Relaxed crystal structures

Cs3Al2F9 (R3m), relaxed in r2SCAN:
{"group": "R3m", "cell": {"a": 6.307, "c": 22.213}, "sites": [["Cs", "3a", 0, 0, 0.226], ["Cs", "3a", 0, 0, 0.4639], ["Cs", "3a", 0, 0, 0.6735], ["Al", "3a", 0, 0, 0.0612], ["Al", "3a", 0, 0, 0.9395], ["F", "9b", 0.1249, 0.8751, 0.001], ["F", "9b", 0.8628, 0.1372, 0.1009], ["F", "9b", 0.8592, 0.1408, 0.9029]]}

Tl3Al2F9 (R3m), relaxed in r2SCAN:
{"group": "R3m", "cell": {"a": 6.015, "c": 21.299}, "sites": [["Tl", "3a", 0, 0, 0.226], ["Tl", "3a", 0, 0, 0.4724], ["Tl", "3a", 0, 0, 0.6821], ["Al", "3a", 0, 0, 0.0649], ["Al", "3a", 0, 0, 0.9389], ["F", "9b", 0.1306, 0.8694, 0.0029], ["F", "9b", 0.8564, 0.1436, 0.107], ["F", "9b", 0.8521, 0.1479, 0.9009]]}

NaAlF4 (P2/c), relaxed in r2SCAN:
{"group": "P2/c", "cell": {"a": 4.922, "b": 5.734, "c": 4.907, "beta": 91.5}, "sites": [["Na", "2e", 0, 0.8459, 0.25], ["Al", "2f", 0.5, 0.3543, 0.25], ["F", "4g", 0.3079, 0.403, 0.5661], ["F", "4g", 0.2651, 0.1556, 0.1225]]}

KAlF4 (P2/c), relaxed in r2SCAN:
{"group": "P2/c", "cell": {"a": 5.438, "b": 6.547, "c": 4.872, "beta": 85.5}, "sites": [["K", "2e", 0, 0.8422, 0.25], ["Al", "2f", 0.5, 0.37, 0.25], ["F", "4g", 0.3266, 0.4176, 0.5872], ["F", "4g", 0.2816, 0.1931, 0.1621]]}

CsAlF4 (C2/c), relaxed in r2SCAN:
{"group": "I2/a", "cell": {"a": 4.709, "b": 13.523, "c": 6.659, "beta": 96.19}, "sites": [["Cs", "4e", 0.25, 0.8229, 0.5], ["Al", "4e", 0.25, 0.0629, 0], ["F", "8f", 0.3553, 0.149, 0.8294], ["F", "8f", 0.9046, 0.041, 0.8541]]}

TlAlF4 (P2/c), relaxed in r2SCAN:
{"group": "P2/c", "cell": {"a": 5.386, "b": 7.761, "c": 4.774, "beta": 81.98}, "sites": [["Tl", "2e", 0, 0.8296, 0.25], ["Al", "2f", 0.5, 0.3896, 0.25], ["F", "4g", 0.321, 0.4293, 0.601], ["F", "4g", 0.2854, 0.2399, 0.1622]]}

CsTlAlF5 (P-6m2), relaxed in r2SCAN:
{"group": "P-6m2", "cell": {"a": 6.21, "c": 9.153}, "sites": [["Cs", "1e", "2/3", "1/3", 0], ["Cs", "1f", "2/3", "1/3", 0.5], ["Tl", "2h", "1/3", "2/3", 0.2427], ["Al", "2g", 0, 0, 0.1493], ["F", "3j", 0.1259, 0.8741, 0], ["F", "6n", 0.8583, 0.1417, 0.2415], ["F", "1d", "1/3", "2/3", 0.5]]}

Cs2AlF5 (P-6m2), relaxed in r2SCAN:
{"group": "P-6m2", "cell": {"a": 6.298, "c": 9.747}, "sites": [["Cs", "1e", "2/3", "1/3", 0], ["Cs", "1f", "2/3", "1/3", 0.5], ["Cs", "2h", "1/3", "2/3", 0.2309], ["Al", "2g", 0, 0, 0.1407], ["F", "3j", 0.1246, 0.8754, 0], ["F", "6n", 0.8597, 0.1403, 0.2254], ["F", "1d", "1/3", "2/3", 0.5]]}

RbTlAlF5 (P-6m2), relaxed in r2SCAN:
{"group": "P-6m2", "cell": {"a": 6.032, "c": 9.035}, "sites": [["Rb", "1e", "2/3", "1/3", 0], ["Rb", "1f", "2/3", "1/3", 0.5], ["Tl", "2h", "1/3", "2/3", 0.241], ["Al", "2g", 0, 0, 0.1511], ["F", "3j", 0.1293, 0.8707, 0], ["F", "6n", 0.8533, 0.1467, 0.243], ["F", "1d", "1/3", "2/3", 0.5]]}

KTlAlF5 (P-6m2), relaxed in r2SCAN:
{"group": "P-6m2", "cell": {"a": 5.944, "c": 8.927}, "sites": [["K", "1e", "2/3", "1/3", 0], ["K", "1f", "2/3", "1/3", 0.5], ["Tl", "2h", "1/3", "2/3", 0.2395], ["Al", "2g", 0, 0, 0.1529], ["F", "3j", 0.1309, 0.8691, 0], ["F", "6n", 0.8504, 0.1496, 0.2446], ["F", "1d", "1/3", "2/3", 0.5]]}

KTlAlF5 (Amm2), relaxed in r2SCAN:
{"group": "Amm2", "cell": {"a": 8.851, "b": 5.959, "c": 10.33}, "sites": [["K", "2a", 0, 0, 0], ["K", "2b", 0.5, 0, 0.0175], ["Tl", "4c", 0.246, 0, 0.3321], ["Al", "4c", 0.1538, 0, 0.6693], ["F", "2a", 0, 0, 0.5397], ["F", "2b", 0.5, 0, 0.267], ["F", "4c", 0.2458, 0, 0.8186], ["F", "4d", 0, 0.197, 0.7355], ["F", "8f", 0.2459, 0.2247, 0.5955]]}

TlAgAlF5 (Amm2), relaxed in r2SCAN:
{"group": "Amm2", "cell": {"a": 8.736, "b": 5.916, "c": 9.739}, "sites": [["Ag", "2a", 0, 0, 0], ["Ag", "2b", 0.5, 0, -0.0513], ["Tl", "4c", 0.2729, 0, 0.3103], ["Al", "4c", 0.1532, 0, 0.6595], ["F", "2a", 0, 0, 0.5257], ["F", "2b", 0.5, 0, 0.1722], ["F", "4c", 0.2624, 0, 0.8105], ["F", "4d", 0, 0.1958, 0.7392], ["F", "8f", 0.2367, 0.2332, 0.5806]]}
